Relaxed surfaces of W2Se7 (P3)

Miller indices refer to the conventional cell with roughly a = 6.5 Å, c = 10.7 Å. A slab's termination, or an adsorbate's site, needn't be the most stable one. Unless it was free, the lattice is the bulk crystal's, which may come from another functional.

A (0001) slab (14 Se and 4 W atoms), relaxed in r2SCAN+rVV10 with the first 4 atoms held:
18
Lattice="6.7293 0 0 -3.3646 5.8277 0 0 0 22.3084" pbc="T T F"
Se 0 0 11.648
Se -1.679 2.923 11.646
Se 1.673 2.913 11.646
Se 0.006 5.82 11.646
Se 0.425 2.027 7.321
Se -1.822 4.446 7.321
Se 1.397 5.183 7.321
Se 1.958 0.644 8.378
Se 5.193 1.374 8.378
Se 2.943 3.81 8.378
W -0.003 1.938 13.291
W 3.365 1.943 13.281
W -1.684 4.861 13.291
W 1.688 4.856 13.291
Se 0 0 14.939
Se 3.367 0.003 14.929
Se 1.684 2.91 14.929
Se 5.043 2.915 14.929

A (0001) slab (14 Se and 4 W atoms), relaxed in r2SCAN+rVV10 with the first 4 atoms held:
18
Lattice="6.7293 0 0 -3.3646 5.8277 0 0 0 22.2654" pbc="T T F"
Se 0 0 10.662
Se 3.36 0.007 10.654
Se 1.691 2.914 10.654
Se 5.043 2.907 10.654
Se 0 0 7.369
Se -1.679 2.913 7.372
Se 1.681 2.917 7.372
Se -0.002 5.825 7.372
W 0.003 1.939 9.015
W 3.365 1.943 9.008
W -1.687 4.856 9.015
W 1.685 4.861 9.015
Se 0.417 2.019 13.881
Se -1.825 4.457 13.881
Se 1.408 5.18 13.881
Se 1.966 0.649 14.938
Se 5.184 1.378 14.938
Se 2.944 3.801 14.938
